Relaxed surfaces of SrBi2B4O10 (P-1)

Miller indices refer to the conventional cell with roughly a = 6.9 Å, b = 7.0 Å, c = 9.9 Å, alpha = 96.0°, beta = 108.9°, gamma = 101.6°. A slab's termination, or an adsorbate's site, needn't be the most stable one. Unless it was free, the lattice is the bulk crystal's, which may come from another functional.

A (1-10) slab with H2O added as an adsorbate (16 B, 8 Bi, 2 H, 41 O and 4 Sr atoms), relaxed in r2SCAN with the first 20 atoms held:
71
Lattice="8.6659 0 0 -3.3655 9.2281 0 0 0 25.8898" pbc="T T F"
O -1.728 9.063 6.979
O -2.224 6.75 7.058
B -1.303 7.756 7.069
O 0.011 7.447 7.284
B 2.489 0.862 7.425
O 2.22 2.153 7.357
Bi 4.067 3.505 7.533
O -0.867 4.857 7.774
B -2.011 5.533 7.816
O 5.998 2.275 7.907
O 2.75 5.232 7.861
O 3.698 0.45 8.007
B 0.789 8.367 7.96
Sr 4.185 7.316 8.232
Bi -0.769 2.75 8.454
O 5.547 5.205 8.542
O 1.866 8.016 8.643
O 7.766 0.368 9.288
Bi 1.532 5.584 9.469
O 3.966 3.138 9.643
O -2.592 8.055 9.899
Sr 5.393 0.956 10.01
B 0.145 0.079 10.061
B 2.808 2.768 10.324
O 7.138 3.238 10.441
O 1.699 3.539 10.389
O 3.337 6.33 10.388
B -1.635 7.636 10.829
O 2.963 1.526 10.931
O 0.622 0.912 11.027
Bi 5.662 4.813 10.953
O -1.351 6.318 10.958
O -1.01 8.552 11.626
B 1.946 0.765 11.681
B 3.214 6.828 11.725
O 2.813 8.271 11.773
O 4.538 6.677 12.372
O 6.52 1.271 12.453
Bi -0.473 2.747 12.473
O 2.193 6.073 12.477
B 3.435 9.181 12.582
O 1.814 1.262 13.019
O 3.454 4.06 13.012
O 6.727 4.354 12.991
B 2.353 4.834 13.085
B 5.025 7.513 13.332
Sr -0.228 6.626 13.363
O 4.392 8.758 13.512
O 1.193 4.465 13.774
Bi 3.632 1.985 13.914
O -2.585 7.212 14.086
O 0.008 8.831 14.617
O -0.348 2.383 14.886
Bi 5.904 4.842 14.939
Sr 1.035 0.189 15.279
O 1.452 7.146 15.399
B 1.034 8.471 15.375
B 7.209 2.07 15.618
O 2.451 2.361 15.556
O -0.885 5.393 15.573
O 6.078 2.768 15.673
Bi 1.14 4.056 15.87
O 5.169 0.171 16.047
B 2.655 6.74 15.997
O 2.934 5.449 16.073
B 3.102 9.078 16.324
O 7.398 0.846 16.368
O 3.503 7.765 16.447
H -1.174 6.738 16.46
O -1.433 7.596 16.933
H -1.714 7.335 17.813

A (1-10) slab with H2O added as an adsorbate (16 B, 8 Bi, 2 H, 41 O and 4 Sr atoms), relaxed in r2SCAN with the first 20 atoms held:
71
Lattice="8.6659 0 0 -3.3655 9.2281 0 0 0 25.8898" pbc="T T F"
O -1.728 9.063 6.979
O -2.224 6.75 7.058
B -1.303 7.756 7.069
O 0.011 7.447 7.284
B 2.489 0.862 7.425
O 2.22 2.153 7.357
Bi 4.067 3.505 7.533
O -0.867 4.857 7.774
B -2.011 5.533 7.816
O 5.998 2.275 7.907
O 2.75 5.232 7.861
O 3.698 0.45 8.007
B 0.789 8.367 7.96
Sr 4.185 7.316 8.232
Bi -0.769 2.75 8.454
O 5.547 5.205 8.542
O 1.866 8.016 8.643
O 7.766 0.368 9.288
Bi 1.532 5.584 9.469
O 3.966 3.138 9.643
O -2.59 8.06 9.901
Sr 5.392 0.959 10.013
B 0.149 0.086 10.058
B 2.816 2.774 10.343
O 7.143 3.25 10.429
O 1.713 3.554 10.417
O 3.333 6.328 10.402
B -1.627 7.642 10.826
Bi 5.681 4.819 10.92
O -1.331 6.328 10.945
O 0.629 0.931 11.01
O 2.969 1.538 10.961
O -1.014 8.559 11.632
B 1.934 0.774 11.692
B 3.225 6.825 11.742
O 2.818 8.268 11.786
O 6.531 1.281 12.43
O 4.559 6.681 12.381
Bi -0.452 2.763 12.486
O 2.224 6.07 12.517
B 3.462 9.195 12.557
O 1.779 1.249 13.032
O 6.727 4.399 12.963
B 2.407 4.833 13.138
O 3.531 4.095 13.153
B 5.048 7.533 13.326
Sr -0.192 6.677 13.388
O 4.464 8.798 13.446
O 1.206 4.448 13.775
Bi 3.67 1.748 13.978
O -2.601 7.2 14.129
O -0.001 8.833 14.614
Bi 5.63 4.823 14.742
O -0.438 2.427 14.86
Sr 0.948 0.214 15.289
O 5.888 2.725 15.384
B 7.055 2.064 15.469
O 2.458 2.298 15.587
O -1.063 5.289 15.582
O 1.165 7.043 15.702
Bi 1.245 3.999 15.852
O 2.917 5.466 15.919
B 0.541 8.404 15.869
B 2.481 6.743 15.965
H -1.062 6.085 16.135
O 7.183 0.85 16.2
O 3.365 7.789 16.254
B 2.862 9.082 16.295
O 4.913 0.116 16.374
O -0.622 8.279 16.803
H -0.338 8.296 17.719

A (1-10) slab with NH3 added as an adsorbate (16 B, 8 Bi, 3 H, 1 N, 40 O and 4 Sr atoms), relaxed in r2SCAN with the first 20 atoms held:
72
Lattice="8.6659 0 0 -3.3655 9.2281 0 0 0 25.8898" pbc="T T F"
O -1.728 9.063 6.979
O -2.224 6.75 7.058
B -1.303 7.756 7.069
O 0.011 7.447 7.284
B 2.489 0.862 7.425
O 2.22 2.153 7.357
Bi 4.067 3.505 7.533
O -0.867 4.857 7.774
B -2.011 5.533 7.816
O 5.998 2.275 7.907
O 2.75 5.232 7.861
O 3.698 0.45 8.007
B 0.789 8.367 7.96
Sr 4.185 7.316 8.232
Bi -0.769 2.75 8.454
O 5.547 5.205 8.542
O 1.866 8.016 8.643
O 7.766 0.368 9.288
Bi 1.532 5.584 9.469
O 3.966 3.138 9.643
O -2.598 8.054 9.923
Sr 5.386 0.956 10.009
B 0.144 0.084 10.065
B 2.805 2.768 10.317
O 7.127 3.25 10.436
O 1.697 3.539 10.378
O 3.34 6.318 10.392
O 2.963 1.531 10.933
B -1.644 7.641 10.86
O 0.623 0.929 11.019
Bi 5.648 4.82 10.953
O -1.365 6.326 11.007
B 1.94 0.785 11.679
B 3.191 6.805 11.733
O -1.024 8.567 11.654
O 2.789 8.246 11.776
O 6.507 1.26 12.413
O 4.499 6.636 12.41
Bi -0.51 2.764 12.468
O 2.153 6.047 12.456
B 3.432 9.174 12.547
O 1.806 1.294 13.015
O 6.658 4.327 13.001
O 3.421 4.065 13.067
B 2.311 4.833 13.11
B 5.005 7.492 13.337
Sr -0.213 6.682 13.438
O 4.431 8.77 13.436
O 1.154 4.479 13.806
Bi 3.603 2.018 13.964
O 6.036 7.197 14.134
O -0.467 2.345 14.84
O -0.061 8.871 14.759
Bi 5.917 4.834 14.963
Sr 0.931 0.283 15.133
O 1.538 7.263 15.345
O -0.86 5.36 15.535
B 0.994 8.539 15.509
B 7.104 1.98 15.586
O 2.372 2.371 15.572
O 6.004 2.733 15.741
Bi 1.03 4.078 15.907
B 2.569 6.794 16.18
O 7.288 0.746 16.259
O 2.765 5.476 16.27
O 4.944 0.156 16.407
B 2.914 9.13 16.841
O 3.298 7.747 16.876
N 6.216 0.433 18.44
H 5.915 1.403 18.387
H 7.122 0.38 18.89
H 2.176 9.135 18.981

A (1-10) slab with NH3 added as an adsorbate (16 B, 8 Bi, 3 H, 1 N, 40 O and 4 Sr atoms), relaxed in r2SCAN with the first 20 atoms held:
72
Lattice="8.6659 0 0 -3.3655 9.2281 0 0 0 25.8898" pbc="T T F"
O -1.728 9.063 6.979
O -2.224 6.75 7.058
B -1.303 7.756 7.069
O 0.011 7.447 7.284
B 2.489 0.862 7.425
O 2.22 2.153 7.357
Bi 4.067 3.505 7.533
O -0.867 4.857 7.774
B -2.011 5.533 7.816
O 5.998 2.275 7.907
O 2.75 5.232 7.861
O 3.698 0.45 8.007
B 0.789 8.367 7.96
Sr 4.185 7.316 8.232
Bi -0.769 2.75 8.454
O 5.547 5.205 8.542
O 1.866 8.016 8.643
O 7.766 0.368 9.288
Bi 1.532 5.584 9.469
O 3.966 3.138 9.643
O -2.593 8.054 9.905
Sr 5.394 0.956 10.01
B 0.143 0.079 10.063
B 2.806 2.765 10.318
O 7.135 3.239 10.441
O 1.699 3.539 10.388
O 3.338 6.325 10.394
B -1.637 7.635 10.837
O 2.961 1.522 10.92
O 0.621 0.913 11.028
Bi 5.656 4.816 10.953
O -1.356 6.318 10.97
O -1.012 8.553 11.633
B 1.948 0.768 11.678
B 3.216 6.827 11.73
O 2.819 8.27 11.771
O 4.54 6.676 12.38
O 6.527 1.268 12.453
Bi -0.477 2.751 12.461
O 2.194 6.081 12.486
B 3.439 9.178 12.584
O 1.824 1.274 13.011
O 3.456 4.065 13.008
O 6.709 4.341 12.985
B 2.353 4.839 13.089
Sr -0.238 6.626 13.39
B 5.017 7.502 13.353
O 4.382 8.75 13.526
O 1.197 4.467 13.775
Bi 3.639 2.004 13.912
O -2.603 7.201 14.122
O 0.005 8.82 14.657
O -0.364 2.38 14.884
Bi 5.916 4.824 14.947
Sr 1.026 0.228 15.238
O 1.461 7.14 15.426
B 1.043 8.465 15.395
O 2.452 2.369 15.545
B 7.2 2.059 15.621
O -0.865 5.341 15.551
O 6.06 2.741 15.674
Bi 1.112 4.062 15.873
B 2.664 6.732 16.023
O 5.178 0.162 16.073
O 2.936 5.443 16.102
B 3.113 9.072 16.347
O 7.405 0.841 16.382
O 3.512 7.758 16.481
H -1.314 6.921 16.76
N -1.718 7.736 17.247
H -2.572 7.41 17.691
H -1.081 7.972 18

A (1-10) slab with NH3 added as an adsorbate (16 B, 8 Bi, 3 H, 1 N, 40 O and 4 Sr atoms), relaxed in r2SCAN with the first 20 atoms held:
72
Lattice="8.6659 0 0 -3.3655 9.2281 0 0 0 25.8898" pbc="T T F"
O -1.728 9.063 6.979
O -2.224 6.75 7.058
B -1.303 7.756 7.069
O 0.011 7.447 7.284
B 2.489 0.862 7.425
O 2.22 2.153 7.357
Bi 4.067 3.505 7.533
O -0.867 4.857 7.774
B -2.011 5.533 7.816
O 5.998 2.275 7.907
O 2.75 5.232 7.861
O 3.698 0.45 8.007
B 0.789 8.367 7.96
Sr 4.185 7.316 8.232
Bi -0.769 2.75 8.454
O 5.547 5.205 8.542
O 1.866 8.016 8.643
O 7.766 0.368 9.288
Bi 1.532 5.584 9.469
O 3.966 3.138 9.643
O -2.592 8.054 9.902
Sr 5.393 0.956 10.009
B 0.143 0.078 10.063
B 2.805 2.764 10.316
O 7.135 3.239 10.441
O 1.697 3.536 10.383
O 3.339 6.327 10.393
B -1.638 7.634 10.836
O 2.959 1.519 10.917
O 0.619 0.91 11.03
Bi 5.654 4.815 10.957
O -1.358 6.317 10.97
O -1.013 8.551 11.633
B 1.948 0.766 11.677
B 3.215 6.829 11.73
O 2.816 8.272 11.771
O 4.539 6.679 12.381
O 6.522 1.271 12.45
Bi -0.478 2.753 12.461
O 2.193 6.079 12.482
B 3.434 9.181 12.584
O 1.825 1.272 13.01
O 3.453 4.063 13.005
O 6.712 4.344 12.988
B 2.35 4.836 13.084
Sr -0.239 6.625 13.387
B 5.016 7.509 13.352
O 4.379 8.756 13.525
O 1.195 4.466 13.776
Bi 3.635 2.003 13.911
O -2.602 7.211 14.119
O -0.003 8.825 14.651
O -0.362 2.382 14.886
Bi 5.924 4.826 14.953
Sr 1.026 0.236 15.245
O 1.46 7.147 15.414
B 1.041 8.471 15.383
O 2.451 2.372 15.545
O -0.859 5.35 15.549
B 7.204 2.064 15.628
O 6.072 2.756 15.698
Bi 1.114 4.062 15.873
O 5.182 0.171 16.047
B 2.656 6.737 16.024
O 2.927 5.447 16.109
B 3.112 9.077 16.341
O 7.407 0.843 16.386
O 3.502 7.762 16.488
H -1.381 6.921 16.799
N -1.832 7.718 17.265
H 5.92 7.391 17.566
H -1.305 7.914 18.109

A (1-10) slab (16 B, 8 Bi, 40 O and 4 Sr atoms), relaxed in r2SCAN with the first 20 atoms held:
68
Lattice="8.6659 0 0 -3.3655 9.2281 0 0 0 25.8898" pbc="T T F"
O -1.728 9.063 6.979
O -2.224 6.75 7.058
B -1.303 7.756 7.069
O 0.011 7.447 7.284
B 2.489 0.862 7.425
O 2.22 2.153 7.357
Bi 4.067 3.505 7.533
O -0.867 4.857 7.774
B -2.011 5.533 7.816
O 5.998 2.275 7.907
O 2.75 5.232 7.861
O 3.698 0.45 8.007
B 0.789 8.367 7.96
Sr 4.185 7.316 8.232
Bi -0.769 2.75 8.454
O 5.547 5.205 8.542
O 1.866 8.016 8.643
O 7.766 0.368 9.288
Bi 1.532 5.584 9.469
O 3.966 3.138 9.643
O -2.594 8.053 9.909
Sr 5.391 0.957 10.007
B 0.143 0.079 10.065
B 2.806 2.766 10.319
O 7.13 3.245 10.436
O 1.699 3.539 10.386
O 3.338 6.328 10.395
B -1.638 7.634 10.843
O 2.96 1.524 10.927
O 0.62 0.914 11.028
Bi 5.649 4.82 10.958
O -1.358 6.318 10.979
O -1.014 8.554 11.638
B 1.945 0.769 11.679
B 3.211 6.824 11.732
O 2.806 8.266 11.774
O 6.513 1.272 12.439
O 4.535 6.676 12.387
Bi -0.496 2.772 12.458
O 2.194 6.068 12.483
B 3.429 9.184 12.573
O 1.819 1.266 13.017
O 3.454 4.053 13.021
O 6.686 4.343 12.981
B 2.348 4.827 13.089
Sr -0.233 6.635 13.406
B 5.013 7.511 13.35
O 4.384 8.765 13.507
O 1.19 4.456 13.77
Bi 3.625 2.009 13.936
O -2.608 7.224 14.127
O -0.067 8.811 14.762
O -0.39 2.382 14.867
Bi 5.928 4.84 14.967
Sr 0.976 0.276 15.179
O 1.462 7.147 15.402
B 1.008 8.459 15.449
O 2.413 2.363 15.549
O -0.837 5.318 15.506
B 7.172 2.057 15.6
O 6.031 2.737 15.653
Bi 1.094 4.085 15.88
B 2.666 6.732 15.992
O 5.149 0.148 16.131
O 2.932 5.44 16.062
B 3.096 9.065 16.349
O 7.386 0.84 16.358
O 3.517 7.757 16.445

A (1-10) slab (16 B, 8 Bi, 40 O and 4 Sr atoms), relaxed in r2SCAN:
68
Lattice="8.6659 0 0 -3.3655 9.2281 0 0 0 25.8898" pbc="T T F"
O -1.724 9.062 8.22
O -2.213 6.747 8.295
B -1.295 7.756 8.303
O 0.022 7.451 8.507
O 2.233 2.153 8.58
B 2.497 0.862 8.658
Bi 4.072 3.506 8.766
O -0.85 4.864 9.027
O 6.004 2.281 9.142
O 2.761 5.231 9.101
B -1.996 5.538 9.064
O 3.703 0.449 9.246
B 0.797 8.367 9.191
Sr 4.193 7.318 9.47
Bi -0.762 2.75 9.693
O 5.563 5.211 9.792
O 1.873 8.015 9.875
O 7.771 0.369 10.526
Bi 1.54 5.582 10.709
O 3.973 3.134 10.877
O -2.589 8.053 11.148
Sr 5.395 0.956 11.244
B 0.15 0.08 11.302
B 2.815 2.765 11.558
O 1.707 3.537 11.619
O 3.344 6.33 11.633
O 7.135 3.245 11.673
B -1.632 7.635 12.08
O 2.969 1.528 12.172
Bi 5.658 4.819 12.189
O -1.351 6.319 12.217
O 0.629 0.917 12.262
B 1.95 0.769 12.919
O -1.008 8.555 12.875
B 3.215 6.824 12.971
O 2.807 8.265 13.015
O 4.536 6.676 13.627
O 6.516 1.273 13.673
Bi -0.492 2.773 13.7
O 2.196 6.065 13.718
B 3.431 9.186 13.81
O 6.696 4.348 14.217
O 1.821 1.263 14.257
O 3.458 4.056 14.271
B 2.35 4.827 14.332
Sr -0.229 6.636 14.646
B 5.015 7.512 14.588
O 4.389 8.768 14.742
O 1.192 4.459 15.013
Bi 3.625 2.01 15.181
O -2.606 7.224 15.364
O -0.073 8.806 16.015
O -0.398 2.382 16.098
Bi 5.927 4.842 16.197
Sr 0.972 0.275 16.42
O 1.462 7.143 16.644
O -0.839 5.311 16.748
B 1.003 8.454 16.698
B 7.161 2.055 16.826
O 2.405 2.362 16.789
O 6.015 2.728 16.862
Bi 1.093 4.086 17.124
B 2.669 6.731 17.231
O 2.932 5.439 17.31
O 5.143 0.141 17.383
O 7.378 0.845 17.595
B 3.094 9.065 17.587
O 3.523 7.758 17.67

A (011) slab (24 B, 12 Bi, 60 O and 6 Sr atoms), relaxed in r2SCAN:
102
Lattice="6.8129 0 0 1.8272 12.4604 0 0 0 30.021" pbc="T T F"
O 7.9 12.214 7.491
O 1.728 7.274 7.89
O 6.409 8.241 7.99
Bi 7.87 10.096 7.963
B 7.176 7.166 8.149
B 2.662 6.481 8.552
O 6.738 5.948 8.708
Bi 6.062 1.321 8.78
O 3.899 6.821 8.779
O 4.18 2.356 9.046
O 2.178 5.256 9.096
O 6.256 10.708 9.165
B 0.83 5.053 9.291
O 2.29 9.707 9.829
O 2.283 1.067 9.866
Sr 4.798 8.775 9.895
B 3.164 2.095 9.965
O 7.164 4.078 10.086
Sr 4.64 4.889 10.137
B 6.401 11.477 10.294
O 5.429 0.088 10.415
B 1.872 8.776 10.739
O 7.334 8.449 10.805
O 3.136 2.986 11.042
O 5.62 11.037 11.346
O 5.625 6.954 11.417
B 6.92 7.275 11.447
Bi 1.326 0 11.549
O 2.764 8.125 11.551
O 1.038 6.493 12.049
Bi 1.367 3.822 12.126
O 3.269 5.791 12.19
O 0.558 1.795 12.376
B 2.391 6.925 12.395
O 5.656 4.149 12.636
B 5.673 11.511 12.752
O 2.97 0.193 12.901
Bi 4.892 2.127 12.923
O 7.024 11.949 13.114
Bi 4.947 5.929 13.517
O 5.291 10.345 13.6
B 7.967 11.136 13.661
O 2.445 11.465 13.709
O 2.451 7.342 13.823
O 3.055 3.004 13.971
O 7.566 9.905 14.2
B 6.211 9.6 14.287
O 0.896 5.728 14.779
Sr 1.597 1.05 14.932
O 5.882 1.971 14.923
B 1.682 6.826 14.879
B 3.179 3.742 15.142
O 5.792 8.596 15.098
Sr 3.264 9.517 15.089
O 3.965 4.839 15.242
B 5.463 0.967 15.734
O 4.108 0.662 15.821
O 1.806 7.563 16.05
O 2.41 3.225 16.198
O 4.243 11.562 16.312
O 6.383 0.222 16.421
B 5.534 11.892 16.36
Bi 6.726 4.638 16.504
O 6.478 11.079 16.907
Bi 6.782 8.44 17.098
O 1.891 10.374 17.12
B 7.828 11.517 17.269
O 6.018 6.419 17.385
B 2.47 3.643 17.626
O 4.303 8.772 17.645
O 1.592 4.776 17.831
Bi 3.494 6.745 17.895
O 3.823 4.075 17.972
O 2.097 2.442 18.47
Bi 3.535 10.568 18.472
B 4.754 3.292 18.574
O 6.049 3.613 18.604
O 7.881 11.991 18.675
O 1.725 7.582 18.979
O 4.34 2.119 19.216
B 2.989 1.792 19.282
O 6.245 10.479 19.606
B 7.1 11.551 19.727
Sr 7.034 5.678 19.884
O 4.51 6.489 19.935
Sr 6.876 1.792 20.126
B 1.697 8.472 20.056
O 2.571 0.86 20.192
O 2.578 9.5 20.155
B 4.031 5.514 20.73
O 2.683 5.311 20.925
O 7.245 12.319 20.856
O 7.494 8.212 20.975
O 0.962 3.747 21.242
Bi 5.612 9.247 21.241
O 4.936 4.62 21.313
B 2.199 4.086 21.469
B 4.498 3.401 21.872
O 5.265 2.327 22.031
Bi 3.804 0.471 22.058
O 3.133 3.294 22.131
O 5.602 10.814 22.53

A (01-1) slab (16 B, 8 Bi, 40 O and 4 Sr atoms), relaxed in r2SCAN:
68
Lattice="6.8129 0 0 -2.2106 10.4099 0 0 0 26.7553" pbc="T T F"
O -0.457 7.71 7.771
O 1.58 3.841 8.168
B 0 8.783 8.413
Bi 0.254 5.54 8.647
O 1.383 9.014 8.611
Sr 3.995 7.912 8.693
O 4.9 5.376 8.783
O 1.514 1.611 8.884
B 2.064 2.892 8.987
O -0.902 9.649 9.005
B 1.776 9.915 9.599
B 1.688 0.459 9.745
O 3.087 9.987 9.918
O 3.026 3.117 9.969
O 2.405 6.337 10.01
O 3.071 0.288 10.236
Bi 5.986 1.816 10.224
Bi 3.986 4.95 10.581
O 0.209 6.8 10.65
O 0.04 4.035 10.701
O 0.826 0.666 10.934
O 4.769 7.472 11.001
B 1.58 6.581 11.171
B -0.754 7.553 11.284
B 0.795 4.224 11.822
O 1.576 5.37 12.027
O 1.965 7.742 11.997
O 5.201 1.674 12.196
O -0.308 8.453 12.253
Sr 3.999 9.457 12.337
B 1.05 8.649 12.477
Bi 2.701 1.314 12.666
O 0.893 3.309 12.845
O 1.478 9.753 13.13
O 4.951 4.546 13.625
O 0.934 0.581 13.91
Bi 5.939 2.575 14.089
B 5.379 5.65 14.278
Sr 2.43 4.842 14.419
O -0.076 5.846 14.502
O 3.439 2.215 14.56
O 4.853 8.929 14.728
O 4.464 6.557 14.758
B -1.179 10.075 14.934
B 0.371 6.747 15.472
B 4.849 7.719 15.584
O 1.002 3.223 15.821
O 1.66 6.828 15.754
O -0.593 7.499 16.105
O -0.423 10.264 16.055
Bi 2.444 9.349 16.174
Bi 2.654 2.073 16.532
O 5.569 3.601 16.519
O 4.024 7.962 16.745
O 5.614 0.772 16.786
O 3.343 4.312 16.838
B 0.139 3.431 17.01
B 4.653 4.384 17.156
O 0.518 4.65 17.75
B 6.576 0.997 17.768
O 0.313 2.279 17.871
O 1.53 8.923 17.973
O 5.046 5.285 18.144
Sr 2.434 6.387 18.062
Bi -0.637 8.759 18.108
B -0.383 5.516 18.342
O 0.247 0.048 18.587
O 0.074 6.589 18.984

A (10-1) slab (16 B, 8 Bi, 40 O and 4 Sr atoms), relaxed in r2SCAN:
68
Lattice="6.8984 0 0 -2.4232 9.6553 0 0 0 27.2605" pbc="T T F"
O 1.271 5.954 7.833
Bi -0.717 6.41 7.875
O 4.322 1.087 8.045
Sr 2.285 8.44 8.376
O 1.046 2.828 8.585
O 0.95 0.417 8.813
O -0.117 8.059 9.027
B 4.306 1.443 9.294
B 1.011 1.688 9.305
Bi 2.189 4.509 9.276
O 5.438 5.109 9.35
O 4.471 8.016 9.612
B -1.202 8.874 9.592
O 3.988 2.67 9.855
O 4.596 0.412 10.287
B -0.774 4.618 10.416
O 2.6 6.939 10.436
O 1.04 1.841 10.723
O 0.544 4.944 10.682
B 3.916 7.283 10.67
O -0.828 9.205 10.982
B 4.227 3.07 11.224
O 5.531 3.806 11.368
B 1.333 0.763 11.542
B 4.465 0.62 11.637
O 3.144 3.976 11.626
O 4.584 6.927 11.798
Bi 0.872 7.392 11.836
O 4.331 1.892 12.138
O 1.99 9.213 12.499
Sr 0.817 3.441 12.8
O 1.345 0.952 12.876
Bi 3.853 5.286 13.189
O 1.898 6.118 13.29
O -0.164 7.928 13.97
Bi -2.118 8.76 14.072
O 2.812 3.438 14.385
Sr 3.34 0.949 14.46
O -0.255 4.832 14.761
O -0.173 2.498 15.122
Bi 0.863 6.654 15.425
O 4.049 7.119 15.462
O 1.014 0.414 15.635
B -0.307 3.77 15.623
B 2.825 3.627 15.718
O 5.525 0.584 15.893
B -0.069 1.32 16.036
O 2.563 4.841 16.279
O 3.118 2.549 16.538
B 4.717 6.763 16.591
O 1.19 9.101 16.578
O -0.866 7.106 16.824
B 2.509 9.428 16.845
O -0.438 3.977 16.974
O 0.169 1.72 17.405
O 4.162 6.029 17.648
B 2.937 5.171 17.669
O 3.195 8.936 17.91
B 3.147 2.702 17.956
B -0.148 2.947 17.967
Bi -0.454 9.536 17.984
O 1.852 5.986 18.233
O 3.208 3.973 18.447
O 3.112 1.562 18.675
Sr -0.551 5.605 18.884
O -0.164 3.303 19.215
Bi 2.452 7.635 19.385
O 0.463 8.091 19.428

A (001) slab (16 B, 8 Bi, 40 O and 4 Sr atoms), relaxed in r2SCAN:
68
Lattice="6.8129 0 0 -1.3875 6.7574 0 0 0 32.6944" pbc="T T F"
O -1.042 6.151 8.121
O 1.845 1.846 8.222
O 4.876 3.89 8.301
Bi -0.373 2.183 8.362
B 4.921 5.21 8.627
Bi 1.081 6.701 8.58
O 4.365 1.056 9.479
O 3.943 5.602 9.585
O 0.539 3.658 9.709
Sr 3.124 3.186 10.055
B 5.183 0.16 10.214
O 6.536 0.882 10.269
O 1.987 0.214 10.717
B 0.087 3.595 10.989
B 0.698 0.333 11.061
O 5.532 3.487 11.233
O 3.434 6.678 11.648
O 0.986 3.553 12.009
O -1.077 6.681 12.329
B 5.087 2.959 12.449
O 3.793 2.657 12.593
B 4.369 6.615 12.649
Sr 2.816 0.342 13.268
O 6.006 2.79 13.449
B 0.557 3.346 13.414
O 3.978 6.508 13.937
O 1.426 2.415 14.11
O 0.607 4.674 14.08
Bi 3.135 3.493 14.836
B -0.186 5.115 15.143
O -0.063 6.476 15.371
Bi 6.341 1.111 15.474
O 3.845 1.64 15.541
O 5.83 4.298 15.877
O 2.189 4.012 16.817
Bi 3.066 0.442 17.221
O 4.175 6.67 17.154
O 1.27 1.834 17.324
B 1.392 3.195 17.552
Bi 4.884 4.817 17.858
O 0.6 3.636 18.615
O -0.219 5.895 18.584
O 4.042 1.802 18.758
O 2.014 5.52 19.246
B 0.649 4.964 19.281
Sr -0.222 1.211 19.426
B 3.65 1.695 20.046
O 4.226 5.653 20.102
B 2.932 5.351 20.245
O 2.283 1.63 20.366
O 0.221 4.757 20.685
O 4.586 1.632 21.047
O 2.487 4.823 21.462
B 1.896 1.22 21.633
B 1.12 4.715 21.705
O 0.607 1.338 21.978
O 2.871 0.67 22.425
B 4.224 1.393 22.48
Sr 4.896 5.124 22.639
O 0.668 4.652 22.985
O 4.077 2.708 23.11
O 5.042 0.496 23.216
Bi 0.125 1.609 24.115
B 3.099 3.1 24.068
Bi 1.58 6.127 24.332
O 3.143 4.42 24.393
O -0.639 6.464 24.473
O 2.249 2.159 24.573

A (101) slab (24 B, 12 Bi, 60 O and 6 Sr atoms), relaxed in r2SCAN:
102
Lattice="6.8984 0 0 0.3174 13.6603 0 0 0 28.6828" pbc="T T F"
O 2.387 11.119 7.816
B 3.119 9.958 8.177
O 2.447 8.825 8.263
B 2.769 12.354 8.262
Bi 5.211 1.169 8.418
O 4.111 4.502 8.506
O 1.875 13.322 8.559
O 4.418 10.121 8.666
O 4.115 12.521 8.682
B 5.438 4.369 8.849
O 6.072 3.132 8.958
Sr 3.811 7.023 9.009
O 6.092 5.585 9.053
O 1.654 5.836 9.24
O 3.557 1.712 9.412
Bi 2.305 3.674 9.448
B 4.569 11.312 9.473
B 0.393 5.885 9.873
O 5.947 11.457 9.952
O 5.857 0.216 10.237
Sr 1.189 9.757 10.317
B 6.623 12.564 10.44
Bi 2.342 0.059 10.58
O 7.059 7.226 10.596
O 3.604 11.271 10.646
O 0.391 4.793 10.917
O 1.267 1.909 11.104
O 0.856 12.33 11.149
O 3.25 8.47 11.194
O 3.328 3.829 11.403
O 3.732 6.175 11.42
Bi 6.218 2.201 11.712
B 3.305 7.391 11.976
B 7.051 7.373 11.962
B 3.446 4.987 12.087
B 0.226 4.975 12.238
O 0.241 8.597 12.546
Bi 4.202 10.368 12.473
O 7.001 6.239 12.79
O 0.144 3.892 13.044
O 2.867 13.526 13.191
O 2.963 7.396 13.294
O 4.937 12.297 13.346
O 3.247 4.994 13.439
O 2.325 10.565 13.416
O 6.826 1.174 13.493
Sr 2.299 2.428 13.463
B 4.21 13.431 13.465
O 4.453 1.013 13.796
Bi 1.136 12.345 14.056
B 3.189 6.266 14.218
B 5.761 1.177 14.465
Bi 1.233 8.759 14.627
O 4.497 6.43 14.886
O 5.703 2.449 15.243
Sr 6.651 5.015 15.22
O 2.125 6.269 15.189
B 5.058 7.673 15.218
O 4.33 8.806 15.337
O 6.943 10.539 15.267
O 5.987 0.048 15.389
O 6.401 7.578 15.492
O 1.908 3.552 15.639
O 1.95 1.205 15.893
O 2.128 12.507 16.137
Bi 5.065 10.735 16.21
B 1.826 2.468 16.445
B 5.504 2.456 16.596
B 1.9 0.07 16.72
B 5.646 0.052 16.707
Bi 2.733 5.242 16.97
O 5.219 1.268 17.263
O 5.623 3.614 17.28
O 1.513 8.773 17.534
O 6.018 12.634 17.489
O 0.785 5.535 17.579
O 1.661 2.651 17.765
O 5.663 9.833 18.037
O 1.891 0.217 18.087
Bi 6.609 7.384 18.102
B 2.645 8.54 18.243
O 3.093 7.228 18.446
Sr 1.18 11.347 18.366
O 3.321 9.646 18.731
B 1.659 1.558 18.809
Bi 6.646 3.769 19.235
B 4.698 9.791 19.21
O 5.393 5.731 19.271
O 0.398 1.607 19.443
O 2.859 1.859 19.63
Sr 5.14 0.42 19.673
O 2.878 4.311 19.725
B 3.513 3.074 19.834
O 5.153 8.582 20.001
O 4.85 10.982 20.016
O 0.495 7.781 20.123
O 4.839 2.941 20.177
Bi 3.739 6.275 20.265
B 6.499 8.75 20.421
O 6.82 12.279 20.419
B 6.148 11.145 20.506
O 6.881 9.985 20.867
